Relaxed structures from a DFT study of the Σ61 (650)[001] symmetric tilt grain boundary in fcc Rh

They can include metastable forms and reference structures, such as a clean host or a free molecule. Learned potentials proposed many of the starting structures, and made any amorphous part.

The cleaved cell (Rh194, net moment 1.2 μB), relaxed in r2SCAN:
194
Lattice="7.6012 0 0 -1.9003 14.8419 0 0 0 37.0081" pbc="T T F"
Rh 4.751 4.273 6.342
Rh 0.952 1.661 6.502
Rh 4.751 1.662 6.493
Rh -0.95 13.827 6.636
Rh 2.851 13.829 6.636
Rh -0.947 11.094 6.817
Rh 2.85 11.087 6.819
Rh -0.951 8.353 7.101
Rh 2.852 8.358 7.13
Rh 2.865 5.703 7.447
Rh 6.639 5.702 7.453
Rh 2.825 3.077 7.623
Rh 6.676 3.075 7.621
Rh 2.851 0.395 7.758
Rh 6.652 0.397 7.757
Rh 0.952 12.546 7.893
Rh 4.75 12.546 7.893
Rh 0.948 9.836 8.12
Rh 4.753 9.847 8.119
Rh 0.952 7.15 8.486
Rh 4.751 7.171 8.494
Rh 0.951 4.517 8.821
Rh 4.751 4.519 8.883
Rh 0.953 1.876 9.068
Rh 4.75 1.863 9.077
Rh -0.952 14.036 9.213
Rh 2.852 14.028 9.21
Rh -0.949 11.331 9.38
Rh 2.85 11.328 9.384
Rh -0.955 8.635 9.655
Rh 2.855 8.635 9.697
Rh 2.839 5.98 10.077
Rh 6.663 5.98 10.079
Rh 2.843 3.335 10.343
Rh 6.657 3.336 10.342
Rh 2.857 0.662 10.489
Rh 6.643 0.663 10.488
Rh 0.947 12.803 10.619
Rh 4.754 12.806 10.622
Rh 0.953 10.096 10.823
Rh 4.747 10.095 10.826
Rh 0.955 7.411 11.225
Rh 4.744 7.412 11.227
Rh 0.946 4.76 11.578
Rh 4.753 4.765 11.553
Rh 0.951 2.104 11.748
Rh 4.748 2.105 11.747
Rh -0.951 14.266 11.85
Rh 2.848 14.258 11.852
Rh -0.953 11.563 11.991
Rh 2.851 11.555 12
Rh -0.951 8.865 12.244
Rh 2.849 8.86 12.337
Rh 2.853 6.206 12.749
Rh 6.646 6.212 12.766
Rh 6.643 3.563 13.038
Rh 2.854 3.572 13.05
Rh 2.851 0.887 13.156
Rh 6.648 0.889 13.155
Rh 0.955 13.032 13.248
Rh 4.742 13.034 13.249
Rh 0.967 10.315 13.419
Rh 4.729 10.317 13.421
Rh 0.951 7.645 13.925
Rh 4.745 7.647 13.936
Rh 0.923 5.043 14.349
Rh 4.773 5.046 14.366
Rh 0.946 2.36 14.489
Rh 4.753 2.354 14.491
Rh -0.952 14.496 14.534
Rh 2.848 14.495 14.538
Rh -0.953 11.802 14.609
Rh 2.849 11.765 14.633
Rh -0.951 9.172 14.754
Rh 2.842 9.062 15.102
Rh 2.845 6.465 15.513
Rh 6.651 6.588 15.69
Rh 2.844 1.063 15.843
Rh 6.654 1.073 15.847
Rh 2.849 3.784 15.81
Rh 6.649 3.817 15.821
Rh 0.951 13.212 15.873
Rh 4.746 13.217 15.872
Rh 0.92 10.525 15.96
Rh 4.774 10.523 15.959
Rh 0.948 2.475 17.198
Rh 4.75 2.465 17.198
Rh 0.975 5.246 17.19
Rh 4.726 5.246 17.192
Rh 1.465 7.973 17.217
Rh 4.222 7.975 17.195
Rh -0.96 8.885 17.191
Rh -0.953 11.896 17.192
Rh 2.851 11.897 17.191
Rh -0.952 14.586 17.196
Rh 2.849 14.593 17.193
Rh 0.926 10.508 18.415
Rh 4.774 10.512 18.417
Rh 2.847 1.064 18.541
Rh 6.653 1.074 18.542
Rh 0.954 13.209 18.507
Rh 4.745 13.215 18.508
Rh 2.853 3.781 18.586
Rh 6.648 3.815 18.578
Rh 6.653 6.583 18.719
Rh 2.857 6.457 18.897
Rh 2.852 9.067 19.322
Rh -0.95 9.176 19.634
Rh -0.952 11.798 19.779
Rh 2.851 11.761 19.757
Rh 0.949 2.347 19.925
Rh 4.75 2.341 19.926
Rh -0.95 14.486 19.864
Rh 2.848 14.483 19.865
Rh 0.929 5.034 20.049
Rh 4.771 5.031 20.06
Rh 0.949 7.637 20.455
Rh 4.753 7.64 20.46
Rh 0.971 10.311 20.958
Rh 4.729 10.309 20.959
Rh 0.954 13.034 21.13
Rh 4.746 13.034 21.13
Rh 2.853 0.894 21.23
Rh 6.648 0.895 21.226
Rh 2.849 3.573 21.34
Rh 6.651 3.563 21.347
Rh 2.854 6.201 21.642
Rh 6.652 6.203 21.606
Rh 2.851 8.85 22.034
Rh -0.951 8.85 22.125
Rh -0.948 11.56 22.372
Rh 2.849 11.554 22.37
Rh -0.953 14.263 22.522
Rh 2.851 14.26 22.529
Rh 0.952 2.1 22.652
Rh 4.75 2.098 22.657
Rh 0.945 4.755 22.83
Rh 4.757 4.754 22.851
Rh 0.956 7.402 23.193
Rh 4.749 7.403 23.199
Rh 0.953 10.089 23.577
Rh 4.75 10.086 23.58
Rh 0.943 12.79 23.793
Rh 4.759 12.786 23.79
Rh 2.851 0.64 23.94
Rh 6.65 0.634 23.936
Rh 2.849 3.305 24.094
Rh 6.654 3.31 24.092
Rh 2.85 5.954 24.339
Rh 6.657 5.961 24.353
Rh -0.944 8.626 24.726
Rh 2.85 8.627 24.69
Rh -0.948 11.317 24.988
Rh 2.853 11.324 24.984
Rh -0.95 14.021 25.17
Rh 2.851 14.015 25.168
Rh 0.944 1.865 25.33
Rh 4.756 1.854 25.34
Rh 0.954 4.526 25.549
Rh 4.749 4.532 25.538
Rh 0.967 7.185 25.848
Rh 4.742 7.187 25.847
Rh 0.95 9.857 26.195
Rh 4.756 9.854 26.197
Rh 4.75 12.548 26.427
Rh 0.954 12.551 26.426
Rh 2.841 0.391 26.587
Rh 6.658 0.389 26.593
Rh 2.867 3.074 26.771
Rh 6.636 3.055 26.757
Rh 6.65 5.719 27.012
Rh 2.869 5.721 27.079
Rh -0.946 8.387 27.438
Rh 2.85 8.368 27.424
Rh -0.948 11.074 27.709
Rh 2.853 11.063 27.702
Rh -0.953 13.756 27.904
Rh 2.854 13.774 27.901
Rh 0.953 1.595 28.035
Rh 4.743 1.612 28.088
Rh 0.99 4.303 28.196
Rh 4.731 4.261 28.256
Rh 0.938 6.917 28.469
Rh 4.786 6.896 28.465
Rh 0.955 9.6 28.755
Rh 4.753 9.59 28.756
Rh 0.956 12.331 28.992
Rh 4.747 12.316 28.997
Rh 2.847 0.192 29.175
Rh 6.655 0.193 29.172
Rh 2.808 2.843 29.385
Rh 6.679 2.814 29.381
Rh 6.679 5.436 29.58
Rh 0.931 3.869 30.666
